Relaxed structures from a DFT study of the 180° domain wall on (10-10) in wurtzite Ga0.833Y0.167N

They can include metastable forms and reference structures, such as a clean host or a free molecule. Learned potentials proposed many of the starting structures, and made any amorphous part.

The alloy with the wall at one place (Ga90N108Y18), relaxed in r2SCAN+rVV10:
216
Lattice="10.5019 0 -0.0063 0 9.8546 -0.0014 -0.0152 1.6387 25.6731" pbc="T T T"
N 8.258 8.681 0.821
N 2.95 2.201 0.925
N 8.122 5.649 0.888
N 2.899 5.831 0.861
Ga 10.154 2.412 1.031
Ga 10.12 5.656 0.974
Ga 4.871 5.766 1.012
Ga 10.204 8.869 0.95
Ga 4.908 2.273 1.052
N 2.853 8.915 1.07
Ga 4.838 8.91 1.064
N 8.179 2.5 1.187
Ga 7.524 7.223 1.81
Y 7.584 0.559 1.937
N 0.218 0.709 1.899
Ga 2.224 0.711 1.872
N 0.191 4.046 1.896
N 5.426 4.039 1.925
Ga 7.479 4.129 1.883
N 0.28 7.266 1.908
Ga 2.236 7.279 1.881
N 5.567 7.315 1.941
N 5.386 0.67 1.996
Y 2.394 4.029 1.958
N 2.844 0.915 3.726
N 8.199 4.301 3.669
N 2.982 7.045 3.672
N 8.117 7.327 3.681
Ga 10.168 0.695 3.831
Ga 4.794 0.774 3.831
Ga 10.122 4.093 3.751
Ga 4.917 7.22 3.786
Ga 10.088 7.297 3.757
Ga 4.857 4.042 3.897
N 8.25 0.542 3.995
N 2.938 4.016 4.107
N 0.222 2.409 4.728
Y 7.57 2.465 4.716
N 0.294 5.677 4.687
Ga 7.542 5.772 4.686
Ga 7.481 8.828 4.748
N 0.212 8.907 4.687
N 5.408 8.905 4.745
Ga 2.216 2.4 4.819
N 5.346 2.383 4.772
Ga 2.254 5.64 4.8
N 5.565 5.655 4.789
Y 2.41 8.882 4.78
Ga 10.189 5.693 6.539
N 8.249 5.817 6.481
N 8.197 8.703 6.529
Ga 10.14 8.862 6.523
Ga 4.731 2.366 6.624
Ga 4.819 5.661 6.635
N 2.744 2.331 6.726
Ga 10.245 2.432 6.669
N 8.353 2.512 6.715
N 2.878 5.701 6.66
Ga 4.911 8.945 6.684
N 2.974 8.975 6.931
N 5.542 0.773 7.397
N 0.395 7.302 7.365
Ga 7.474 7.256 7.536
N 0.138 0.675 7.629
Y 7.761 0.675 7.637
N 5.262 4 7.594
N 0.285 4.089 7.628
Ga 2.268 4.061 7.608
Ga 2.319 7.295 7.627
N 5.497 7.268 7.6
Ga 2.154 0.713 7.701
Y 7.492 4.18 7.707
N 7.988 7.226 9.43
Y 4.922 0.758 9.519
N 2.874 4.05 9.476
Ga 4.826 4.061 9.526
Ga 4.89 7.237 9.514
N 2.861 7.258 9.515
Y 10.208 7.32 9.464
N 2.716 0.767 9.56
Ga 10.163 0.762 9.636
Ga 10.196 4.027 9.563
N 8.276 4.095 9.748
N 8.167 0.725 9.839
Ga 2.224 2.458 10.405
Ga 2.284 8.915 10.447
N 0.282 2.395 10.451
Ga 7.568 2.487 10.543
N 5.626 2.592 10.534
Ga 2.293 5.628 10.494
N 5.502 5.642 10.465
N 5.562 8.753 10.528
Ga 7.497 8.815 10.471
N 0.365 5.543 10.564
Ga 7.482 5.669 10.553
N 0.367 9.104 10.616
N 2.978 2.583 12.177
N 2.963 8.722 12.243
N 8.248 8.656 12.208
Ga 10.132 2.444 12.305
Ga 4.909 2.473 12.347
N 8.222 2.576 12.317
N 2.936 5.659 12.347
Ga 10.142 5.631 12.366
Ga 4.875 5.652 12.359
N 8.162 5.661 12.423
Ga 4.884 8.838 12.351
Ga 10.154 8.868 12.396
N 0.337 4.009 13.148
Ga 2.32 4.055 13.197
Ga 2.281 7.236 13.242
Ga 7.492 7.275 13.238
Y 2.334 10.6 13.199
Ga 7.502 4.031 13.253
N 5.52 4.057 13.28
N 0.295 7.256 13.306
N 5.501 7.252 13.256
Y 7.729 10.539 13.273
N 5.297 10.58 13.255
N 10.442 10.592 13.365
N 7.48 7.601 15.143
N 7.573 3.8 15.185
N 2.565 3.993 15.151
Ga 5.524 3.953 15.229
N 2.374 7.315 15.226
Ga 5.523 7.413 15.206
Ga 5.53 10.584 15.244
Y 0.297 3.994 15.34
Ga 0.358 7.347 15.306
Ga 0.267 10.557 15.351
N 2.245 10.632 15.383
N 7.474 10.623 15.446
N 4.92 2.336 16.149
Ga 3.058 5.649 16.053
N 5.074 5.702 16.114
Ga 2.932 8.983 16.136
Ga 2.969 2.369 16.203
Y 7.947 5.709 16.166
N 10.168 8.932 16.203
N 4.876 8.982 16.151
Ga 8.193 9.038 16.189
Ga 8.145 2.309 16.292
N 10.15 5.874 16.294
N 10.079 2.175 16.364
N 2.301 5.49 17.827
N 2.29 9.083 17.932
Ga 5.556 2.347 18.005
Ga 5.582 9.008 18.016
N 7.52 9.093 18.002
N 2.272 2.344 18.077
Ga 0.386 5.65 18.068
Ga 5.514 5.647 18.061
Ga 0.37 8.999 18.061
Ga 0.314 2.291 18.154
N 7.522 2.385 18.17
N 7.425 5.457 18.296
N 4.799 3.977 18.723
Ga 2.886 3.997 18.874
Ga 2.957 10.57 18.941
N 10.22 4.005 18.984
N 5.111 7.366 18.969
N 4.934 10.605 19.013
Ga 8.175 10.604 19.007
Ga 8.273 3.938 19.081
N 0.07 7.306 19.104
Y 2.808 7.275 19.082
Y 8.267 7.32 19.08
N 10.148 10.541 19.062
N 2.255 4.236 20.732
N 2.252 10.317 20.745
Y 5.659 3.973 20.762
Ga 0.291 4.071 20.887
Ga 5.592 7.377 20.894
Ga 0.313 10.465 20.901
Ga 5.608 10.547 20.919
N 7.601 10.538 20.881
N 7.888 3.963 21.017
Ga 0.372 7.322 21.073
N 7.536 7.3 21.121
N 2.262 7.342 21.243
N 4.81 5.786 21.616
Y 2.746 2.331 21.813
Ga 8.34 2.257 21.849
N 4.967 2.219 21.931
N 10.379 2.332 21.868
Ga 2.902 5.688 21.855
Ga 8.307 5.68 21.913
N 10.267 5.662 21.922
Ga 2.997 8.947 21.915
Ga 8.184 8.942 21.908
N 10.148 8.934 21.91
N 4.968 8.964 21.885
N 7.564 2.078 23.623
Y 5.402 5.734 23.729
N 7.611 5.808 23.681
N 7.562 8.912 23.736
Ga 5.604 2.191 23.769
Ga 0.425 5.644 23.827
N 2.47 5.612 23.815
Ga 0.361 8.944 23.767
N 2.31 9.02 23.758
Ga 5.609 9.015 23.797
Ga 0.365 2.363 23.862
N 2.29 2.318 23.968
Ga 8.239 7.333 24.609
Ga 2.946 7.416 24.635
Ga 8.275 10.45 24.591
N 10.258 10.564 24.649
Ga 3.002 3.907 24.717
Y 8.064 3.96 24.673
N 10.337 4.022 24.729
N 10.265 7.304 24.666
N 5.116 3.797 24.781
N 4.916 7.54 24.771
N 4.925 10.547 24.764
Ga 2.932 10.559 24.771

The alloy with the wall at one place (Ga90N108Y18), relaxed in r2SCAN+rVV10:
216
Lattice="10.502 0 0 0 9.8546 0 0.0865 1.6297 25.6764" pbc="T T T"
N 8.239 2.588 0.929
N 8.235 8.734 0.9
Y 0.015 8.872 0.946
N 2.699 8.91 0.947
N 2.847 2.431 0.959
Ga 4.837 2.422 0.974
Ga 10.198 2.467 1.018
Ga 4.973 5.652 0.969
Ga 4.787 8.933 0.991
Ga 10.189 5.634 1.12
N 3.014 5.692 1.127
N 8.223 5.683 1.207
N 5.328 0.759 1.797
N 5.547 7.299 1.844
Y 7.561 0.696 1.864
Ga 2.268 0.797 1.869
N 5.583 4.017 1.878
Ga 2.272 4.072 1.879
N 0.302 0.934 2.042
N 0.331 4.026 1.963
Ga 7.562 4.071 1.953
Ga 2.349 7.223 2.047
Ga 7.553 7.291 1.956
N 0.429 7.07 2.149
N 2.913 0.54 3.65
Ga 4.835 0.699 3.659
Ga 4.87 4.118 3.714
N 2.947 4.201 3.656
Ga 4.96 7.281 3.716
N 8.227 4.121 3.784
N 8.233 7.28 3.843
N 8.314 0.619 3.939
Ga 10.22 0.766 3.922
Ga 10.176 4.039 3.86
Ga 10.191 7.241 3.917
N 2.991 7.312 3.903
N 5.738 8.957 4.324
N 5.154 2.417 4.679
Ga 2.293 5.651 4.705
N 5.607 5.679 4.713
Ga 7.582 5.678 4.728
Ga 2.249 8.937 4.709
Ga 7.666 8.887 4.722
Y 2.476 2.387 4.812
N 0.29 8.918 4.82
N 0.193 2.417 4.865
Y 7.465 2.374 4.909
N 0.326 5.639 4.858
Y 5.137 8.944 6.428
N 3.031 5.374 6.489
N 2.928 9.15 6.519
Ga 4.965 5.535 6.6
N 8.19 5.611 6.623
Ga 4.88 2.481 6.68
Ga 10.161 5.644 6.717
N 8.101 8.893 6.716
Ga 10.145 8.921 6.731
Ga 10.235 2.394 6.783
N 8.347 2.41 6.92
N 2.994 2.375 7.005
N 5.73 0.938 7.298
N 0.326 0.706 7.647
Ga 2.311 0.722 7.619
Ga 7.63 0.799 7.624
Ga 2.307 4.015 7.644
N 5.634 4.015 7.568
Ga 7.618 4.021 7.633
N 0.322 4.051 7.641
Y 2.485 7.243 7.552
Ga 7.523 7.167 7.572
N 5.421 7.112 7.658
N 0.19 7.286 7.652
Y 5.271 0.783 9.469
N 7.553 0.883 9.519
N 7.559 7.053 9.484
Ga 0.477 0.729 9.623
N 2.562 0.695 9.618
Ga 0.366 4.035 9.611
N 7.637 3.991 9.553
N 2.338 4.093 9.592
Ga 5.65 4.058 9.595
Ga 5.598 7.135 9.621
Ga 0.412 7.267 9.625
N 2.375 7.222 9.742
Ga 8.271 2.393 10.414
Ga 8.265 5.547 10.439
Y 8.212 8.929 10.443
N 10.252 2.363 10.461
Ga 2.98 2.506 10.469
N 4.941 5.59 10.53
N 10.24 5.654 10.543
N 10.441 8.948 10.504
N 4.921 2.605 10.611
Ga 3.006 5.621 10.58
N 5.028 8.716 10.6
Ga 3.038 8.813 10.563
N 2.255 2.57 12.219
N 7.507 5.403 12.21
Ga 0.34 2.427 12.342
N 7.67 2.366 12.292
Ga 5.694 2.405 12.388
Ga 0.464 5.637 12.409
Ga 5.589 5.558 12.377
N 2.403 8.793 12.35
Ga 0.466 8.894 12.387
N 2.423 5.631 12.463
Ga 5.638 8.924 12.467
N 7.573 9.061 12.549
Ga 8.246 3.95 13.24
Ga 3.015 3.979 13.287
N 10.209 4.029 13.294
Y 8.219 7.137 13.337
Ga 3.064 7.278 13.324
N 10.434 7.282 13.331
N 5.092 10.619 13.284
N 10.353 10.582 13.334
Ga 8.283 10.677 13.3
N 4.99 3.969 13.369
N 5.065 7.233 13.365
Y 2.884 10.657 13.378
N 7.571 1 15.08
N 2.282 3.735 15.071
Ga 0.349 3.924 15.149
N 7.667 4.034 15.109
Ga 5.688 3.989 15.202
Ga 0.48 7.354 15.2
N 2.429 7.479 15.156
Ga 5.645 10.668 15.159
Ga 5.611 7.22 15.275
Ga 0.404 10.568 15.295
N 7.532 7.097 15.379
N 2.328 10.569 15.517
N 10.218 2.34 16.139
N 4.976 2.386 16.15
Ga 8.247 2.47 16.09
N 5.076 5.562 16.143
N 10.372 5.651 16.113
N 5.077 8.984 16.107
Y 8.164 9.014 16.146
Ga 3.018 2.341 16.217
Ga 8.295 5.547 16.166
Y 2.881 5.574 16.169
N 10.396 8.913 16.218
Ga 3.077 8.966 16.226
N 7.512 2.507 17.874
Ga 0.459 2.37 17.971
Ga 5.595 2.395 18.021
N 7.586 5.495 17.961
Ga 0.407 5.635 18.043
Ga 5.648 5.588 17.989
Ga 5.544 8.965 18.041
N 2.429 2.423 18.083
Ga 0.564 8.939 18.07
N 2.518 8.924 18.118
N 7.454 8.98 18.184
N 2.332 5.596 18.319
N 10.157 3.978 18.74
N 4.964 7.248 18.784
Ga 8.212 3.974 18.896
N 5.048 4.004 19.036
Ga 3.001 7.264 19.039
N 10.516 7.301 19.034
Ga 3.032 10.622 19.018
N 5.018 10.621 19.049
N 10.507 10.585 18.978
Ga 3.092 3.981 19.084
Y 8.289 7.227 19.111
Y 8.275 10.73 19.112
N 2.522 3.928 20.914
Y 0.31 4.041 20.857
Ga 5.69 3.952 20.932
N 7.724 3.972 20.87
Ga 0.455 10.573 20.905
N 2.411 10.649 20.88
Ga 0.5 7.337 20.955
N 2.536 7.301 21.001
Y 5.426 7.318 20.976
Ga 5.615 10.644 20.997
N 7.623 7.309 21.211
N 7.538 10.616 21.163
N 10.276 8.947 21.777
Ga 3.003 9.08 21.848
N 10.185 2.22 21.89
Ga 3.099 2.363 21.878
N 5.056 2.39 21.922
Ga 3.05 5.508 21.869
Ga 8.264 5.633 21.909
Ga 8.276 8.993 21.929
Ga 8.238 2.343 22
N 4.978 5.422 21.977
N 10.218 5.861 21.987
N 4.91 9.178 22.016
N 2.324 5.427 23.644
Ga 0.39 8.986 23.649
N 2.306 9.162 23.616
Ga 0.427 2.353 23.694
N 2.389 2.367 23.729
N 7.591 5.386 23.668
N 7.596 9.132 23.715
Ga 5.662 2.37 23.822
Ga 5.67 5.515 23.777
Ga 0.405 5.627 23.799
Ga 5.67 9.056 23.798
N 7.621 2.373 23.874
N 10.268 10.591 24.447
Ga 3.005 3.949 24.645
Y 2.887 7.312 24.633
Ga 3 10.628 24.616
N 4.988 3.972 24.707
Ga 8.335 3.975 24.677
N 10.322 3.966 24.666
N 5.302 7.278 24.671
Y 8.15 7.266 24.7
N 4.971 10.614 24.726
Ga 8.329 10.592 24.654
N 10.57 7.331 24.785

The alloy with the wall at one place (Ga90N108Y18), relaxed in r2SCAN+rVV10:
216
Lattice="10.502 0 0 0 9.8546 0 0.0865 1.6297 25.6764" pbc="T T T"
N 8.248 2.594 0.916
N 8.243 8.718 0.888
Y 0.024 8.861 0.939
N 2.858 2.418 0.971
Ga 4.843 2.408 0.998
Ga 10.209 2.464 1.005
Ga 4.981 5.645 0.999
N 2.706 8.9 0.955
Ga 4.789 8.923 1.011
Ga 10.195 5.629 1.111
N 3.024 5.681 1.146
N 8.226 5.683 1.198
N 5.337 0.743 1.833
Y 7.572 0.691 1.829
Ga 2.272 0.787 1.88
N 0.344 4.021 1.948
N 5.587 4 1.912
Ga 2.285 4.059 1.895
Ga 7.567 4.073 1.942
N 5.55 7.297 1.878
N 0.305 0.927 2.025
Ga 7.557 7.286 1.958
N 0.431 7.061 2.144
Ga 2.351 7.214 2.059
N 2.91 0.528 3.662
Ga 4.833 0.67 3.697
N 2.953 4.177 3.679
Ga 10.185 4.038 3.832
Ga 4.871 4.095 3.756
N 8.241 4.14 3.76
Ga 4.952 7.273 3.755
N 8.226 7.28 3.843
N 8.304 0.592 3.905
Ga 10.212 0.751 3.896
Ga 10.188 7.234 3.906
N 2.986 7.301 3.912
N 5.696 8.94 4.421
N 5.16 2.379 4.75
Ga 2.308 5.639 4.723
N 5.603 5.663 4.738
Ga 7.578 5.675 4.729
Ga 2.261 8.926 4.733
Ga 7.635 8.88 4.724
N 0.184 2.411 4.832
Y 2.476 2.363 4.842
Y 7.476 2.381 4.84
N 0.334 5.627 4.842
N 0.291 8.912 4.796
N 3.035 5.392 6.516
Y 5.152 8.951 6.549
Ga 4.974 5.547 6.632
N 8.171 5.593 6.606
N 2.922 9.145 6.555
Ga 10.199 2.409 6.727
Ga 10.135 5.612 6.673
N 8.063 8.902 6.699
Ga 10.089 8.928 6.666
Ga 4.892 2.434 6.757
N 8.294 2.432 6.849
N 2.98 2.341 7.024
N 0.245 0.708 7.597
Ga 7.653 0.815 7.638
N 5.741 0.928 7.552
N 5.61 4.014 7.638
Y 2.355 7.245 7.553
Ga 7.554 7.155 7.613
N 0.137 7.287 7.587
Ga 2.206 0.709 7.668
N 0.345 4.037 7.654
Ga 2.313 4 7.681
Ga 7.576 4.019 7.653
N 5.546 7.082 7.728
N 8.237 7.036 9.406
Ga 10.222 0.781 9.496
N 8.256 0.914 9.453
N 8.233 4.021 9.461
Ga 10.183 4.024 9.51
N 2.96 4.059 9.518
Ga 4.939 4.073 9.527
Ga 10.165 7.189 9.477
N 2.65 0.664 9.572
Y 4.885 0.77 9.577
Ga 4.931 7.2 9.615
N 2.959 7.249 9.668
Ga 2.236 2.426 10.395
Ga 7.617 2.468 10.415
Ga 7.531 5.541 10.395
N 0.374 5.628 10.433
N 0.288 2.4 10.462
N 5.684 2.585 10.529
Ga 2.33 5.628 10.517
N 5.56 5.618 10.541
N 0.143 8.899 10.468
Ga 2.172 8.857 10.477
Y 7.794 8.911 10.48
N 5.579 8.76 10.552
N 3.029 2.583 12.137
N 8.297 5.399 12.147
N 2.919 8.754 12.238
N 8.203 2.364 12.282
Ga 4.96 2.526 12.307
Ga 10.207 5.574 12.275
Ga 10.169 2.336 12.361
N 2.913 5.626 12.409
Ga 4.884 5.627 12.417
Ga 4.879 8.789 12.35
Ga 10.22 9.014 12.459
N 8.29 9.128 12.629
Ga 7.456 0.866 13.218
N 0.282 3.985 13.216
Ga 2.261 3.978 13.178
Ga 7.605 3.955 13.183
N 0.201 7.256 13.246
Ga 2.263 7.272 13.211
N 5.335 10.593 13.2
N 5.608 4.035 13.301
Y 7.69 7.151 13.303
N 0.356 10.624 13.312
Y 2.658 10.625 13.343
N 5.422 7.245 13.363
N 7.436 1.063 15.1
N 2.293 3.751 15.109
N 7.727 4.069 15.14
N 2.349 7.5 15.138
Ga 0.335 3.93 15.189
Ga 0.39 7.346 15.238
Ga 5.53 10.68 15.224
Ga 5.723 4.009 15.254
Ga 5.61 7.256 15.32
Ga 0.466 10.587 15.292
N 7.577 7.14 15.447
N 2.401 10.59 15.547
N 10.215 2.326 16.138
Ga 8.244 2.483 16.075
Y 2.897 5.608 16.125
N 5.091 5.587 16.149
N 10.358 5.651 16.131
N 5.034 8.983 16.125
Y 8.198 9.098 16.078
Ga 3.023 2.374 16.24
N 4.961 2.434 16.175
Ga 8.319 5.573 16.186
N 10.41 8.949 16.218
Ga 3.049 8.953 16.226
N 7.52 2.523 17.872
Ga 0.463 2.368 17.98
Ga 5.607 2.41 18.042
N 7.588 5.5 17.978
Ga 5.656 5.598 18.005
Ga 5.558 8.98 18.045
N 2.427 2.428 18.103
Ga 0.428 5.636 18.054
Ga 0.567 8.943 18.078
N 2.516 8.92 18.125
N 7.466 9.024 18.125
N 2.355 5.602 18.293
N 10.168 3.981 18.741
N 4.981 7.263 18.79
Ga 8.221 3.983 18.903
N 5.052 4.016 19.05
Ga 3.013 7.265 19.039
N 10.518 7.299 19.031
Ga 3.035 10.623 19.02
N 10.51 10.585 18.984
Ga 3.095 3.99 19.085
Y 8.286 7.264 19.067
N 5.023 10.63 19.054
Y 8.28 10.744 19.105
N 2.528 3.933 20.919
Y 0.316 4.038 20.861
Ga 5.699 3.954 20.944
N 7.734 3.967 20.874
Ga 0.463 10.57 20.908
N 2.419 10.647 20.885
Ga 0.504 7.334 20.951
N 2.543 7.297 21
Y 5.439 7.314 20.983
Ga 5.622 10.643 21.005
N 7.64 7.312 21.18
N 7.544 10.613 21.158
N 10.286 8.944 21.777
N 10.192 2.216 21.892
Ga 3.106 2.364 21.88
N 5.064 2.389 21.931
Ga 3.058 5.51 21.878
Ga 8.273 5.638 21.895
Ga 8.286 8.989 21.919
Ga 3.011 9.075 21.851
Ga 8.245 2.339 21.999
N 4.986 5.423 21.992
N 10.228 5.86 21.987
N 4.919 9.173 22.024
Ga 0.403 8.981 23.647
N 2.319 9.155 23.622
Ga 0.438 2.349 23.693
N 2.401 2.364 23.735
N 2.339 5.427 23.656
N 7.6 5.388 23.657
N 7.603 9.126 23.703
Ga 5.671 2.366 23.832
Ga 5.68 5.511 23.792
Ga 0.418 5.627 23.797
Ga 5.679 9.052 23.808
N 7.63 2.369 23.874
N 10.278 10.586 24.441
Y 2.903 7.309 24.648
Ga 3.011 10.624 24.622
Ga 8.34 10.583 24.644
Ga 3.017 3.945 24.656
N 5.003 3.966 24.727
Ga 8.346 3.977 24.665
N 10.332 3.965 24.658
N 5.318 7.274 24.696
Y 8.158 7.265 24.695
N 4.982 10.61 24.742
N 10.578 7.329 24.781

The alloy with the wall at one place (Ga90N108Y18), relaxed in r2SCAN+rVV10:
216
Lattice="10.502 0 0 0 9.8546 0 0.0865 1.6297 25.6764" pbc="T T T"
N 8.239 2.593 0.926
N 8.233 8.722 0.894
Y 0.013 8.866 0.939
N 2.848 2.422 0.97
Ga 4.833 2.411 0.992
Ga 10.199 2.467 1.011
Ga 4.969 5.647 0.995
N 2.697 8.903 0.957
Ga 4.78 8.924 1.008
Ga 10.187 5.632 1.113
N 3.014 5.684 1.145
N 8.218 5.685 1.201
N 5.328 0.746 1.826
Y 7.563 0.692 1.839
Ga 2.265 0.79 1.88
N 0.337 4.025 1.949
N 5.579 4.003 1.906
Ga 2.277 4.062 1.896
Ga 7.559 4.075 1.947
N 5.543 7.298 1.873
N 0.299 0.93 2.027
Ga 7.55 7.288 1.96
N 0.424 7.065 2.142
Ga 2.344 7.218 2.059
N 2.908 0.533 3.661
Ga 4.83 0.675 3.692
N 2.95 4.181 3.678
Ga 10.182 4.042 3.835
Ga 4.869 4.101 3.751
N 8.237 4.141 3.763
Ga 4.95 7.277 3.751
N 8.224 7.283 3.843
N 8.304 0.598 3.912
Ga 10.212 0.755 3.899
Ga 10.185 7.238 3.906
N 2.984 7.305 3.909
N 5.698 8.945 4.412
N 5.16 2.385 4.741
Ga 2.308 5.644 4.723
N 5.603 5.668 4.734
Ga 7.577 5.679 4.731
Ga 2.26 8.93 4.732
Ga 7.637 8.883 4.726
N 0.185 2.416 4.833
Y 2.477 2.368 4.842
N 0.333 5.632 4.84
N 0.291 8.915 4.796
Y 7.475 2.385 4.851
N 3.039 5.399 6.514
Y 5.156 8.956 6.541
Ga 4.978 5.553 6.63
N 8.175 5.597 6.607
N 2.926 9.15 6.551
Ga 4.898 2.444 6.747
Ga 10.205 2.416 6.73
Ga 10.14 5.618 6.673
N 8.069 8.905 6.7
Ga 10.092 8.931 6.667
N 8.302 2.442 6.856
N 2.988 2.346 7.024
N 5.756 0.937 7.529
N 0.248 0.713 7.596
Ga 7.666 0.82 7.642
N 5.618 4.02 7.633
Ga 7.559 7.159 7.614
N 0.144 7.29 7.587
Y 2.362 7.251 7.556
Ga 2.206 0.714 7.662
N 0.353 4.046 7.654
Ga 2.322 4.008 7.68
Ga 7.584 4.028 7.662
N 5.551 7.089 7.722
N 8.245 7.041 9.405
Y 4.879 0.793 9.543
Ga 10.232 0.784 9.5
N 8.27 0.918 9.457
N 8.243 4.028 9.472
Ga 10.193 4.035 9.509
N 2.973 4.073 9.514
Ga 4.952 4.08 9.523
Ga 10.172 7.194 9.479
N 2.645 0.671 9.562
Ga 4.936 7.213 9.606
N 2.968 7.257 9.671
Ga 2.257 2.438 10.389
Ga 7.624 2.469 10.421
Ga 7.561 5.55 10.414
N 0.381 5.633 10.444
N 0.304 2.415 10.455
N 5.693 2.586 10.519
Ga 2.336 5.638 10.522
N 5.584 5.629 10.524
N 5.564 8.791 10.525
N 0.157 8.895 10.465
Ga 2.187 8.865 10.48
Y 7.778 8.911 10.476
N 3.059 2.576 12.126
N 8.326 5.429 12.179
N 2.922 8.794 12.249
N 8.202 2.369 12.284
Ga 10.164 2.373 12.332
Ga 4.997 2.498 12.307
Ga 10.25 5.586 12.303
Ga 4.886 8.851 12.329
N 2.921 5.638 12.403
Ga 4.887 5.633 12.368
Ga 10.211 8.969 12.439
N 8.282 9.064 12.614
Ga 2.303 3.988 13.211
Ga 7.623 3.959 13.218
N 0.34 3.979 13.279
N 5.655 4.051 13.282
N 0.285 7.261 13.292
Ga 2.284 7.288 13.257
N 5.408 7.266 13.303
N 0.29 10.624 13.264
N 5.466 10.607 13.259
Y 2.505 10.656 13.32
Ga 7.534 10.693 13.287
Y 7.62 7.136 13.361
N 3.039 3.733 14.985
N 8.279 1.03 15.059
Ga 4.969 3.914 15.082
N 8.226 4.041 15.1
N 2.928 7.514 15.085
Ga 10.211 10.685 15.124
Ga 10.219 4.023 15.181
Ga 10.287 7.211 15.238
Ga 4.879 7.391 15.152
Ga 4.959 10.584 15.239
N 8.36 7.052 15.405
N 3.041 10.571 15.475
Ga 7.556 2.485 16.02
N 5.364 5.624 16.03
Ga 2.38 2.348 16.135
N 0.385 2.386 16.053
N 5.576 2.369 16.062
Ga 7.513 5.524 16.102
N 0.414 5.606 16.079
Y 2.699 5.596 16.148
N 5.546 8.947 16.061
N 0.228 8.975 16.113
Y 7.817 9.013 16.136
Ga 2.316 8.975 16.156
N 7.537 2.475 17.942
Ga 0.422 2.378 18.012
N 7.438 5.459 17.997
Ga 0.449 5.623 18.025
Ga 5.515 5.584 18.033
Ga 5.526 8.935 18.028
N 2.416 2.413 18.106
Ga 5.589 2.378 18.054
N 2.424 8.931 18.124
Ga 0.464 8.951 18.13
N 7.461 8.918 18.268
N 2.375 5.584 18.356
N 10.129 4.006 18.716
N 4.89 7.26 18.773
Ga 8.193 3.971 18.885
N 5.005 3.972 19.046
Ga 2.948 7.283 19.042
N 10.51 7.275 19.026
Ga 3.016 10.611 18.987
N 5.001 10.593 19.031
N 10.466 10.607 19.002
Ga 3.065 3.954 19.104
Y 8.292 7.145 19.092
Y 8.25 10.688 19.149
Y 0.285 4.046 20.847
N 2.493 3.922 20.937
Ga 5.683 3.95 20.942
N 7.716 3.974 20.872
Ga 0.449 10.579 20.924
N 2.403 10.644 20.873
Ga 0.483 7.333 20.962
N 2.509 7.305 21.01
Y 5.423 7.323 20.959
Ga 5.596 10.636 21.007
N 7.618 7.3 21.2
N 7.512 10.616 21.196
N 10.26 8.947 21.775
N 10.175 2.227 21.894
Ga 3.081 2.358 21.884
N 5.04 2.387 21.926
Ga 3.035 5.51 21.872
Ga 8.249 5.631 21.914
Ga 8.258 8.98 21.928
Ga 2.987 9.076 21.851
Ga 8.226 2.345 22.007
N 4.968 5.43 21.974
N 10.207 5.857 21.991
N 4.897 9.165 22.022
Ga 0.383 8.983 23.649
N 2.299 9.161 23.623
Ga 0.421 2.354 23.697
N 2.382 2.362 23.74
N 2.325 5.428 23.655
N 7.577 5.383 23.671
N 7.585 9.121 23.717
Ga 5.654 2.364 23.83
Ga 5.657 5.514 23.783
Ga 0.405 5.625 23.8
Ga 5.66 9.047 23.807
N 7.612 2.371 23.882
N 10.258 10.589 24.44
Y 2.88 7.312 24.649
Ga 2.995 10.625 24.625
Ga 8.321 10.583 24.65
Ga 3.001 3.946 24.655
N 4.985 3.967 24.719
Ga 8.328 3.976 24.677
N 10.315 3.967 24.663
N 5.294 7.273 24.69
Y 8.148 7.26 24.699
N 4.966 10.608 24.738
N 10.566 7.33 24.781
